Relaxed crystal structures

Ga2S (P-3m1), relaxed in r2SCAN+rVV10:
{"group": "P-3m1", "cell": {"a": 3.609, "c": 4.885}, "sites": [["Ga", "2d", "1/3", "2/3", 0.3197], ["S", "1a", 0, 0, 0]]}

Ga2Se (P-3m1), relaxed in r2SCAN+rVV10:
{"group": "P-3m1", "cell": {"a": 3.787, "c": 4.921}, "sites": [["Ga", "2d", "1/3", "2/3", 0.3315], ["Se", "1a", 0, 0, 0]]}

Al2Se (P-3m1), relaxed in r2SCAN+rVV10:
{"group": "P-3m1", "cell": {"a": 3.58, "c": 5.207}, "sites": [["Al", "2d", "1/3", "2/3", 0.328], ["Se", "1a", 0, 0, 0]]}
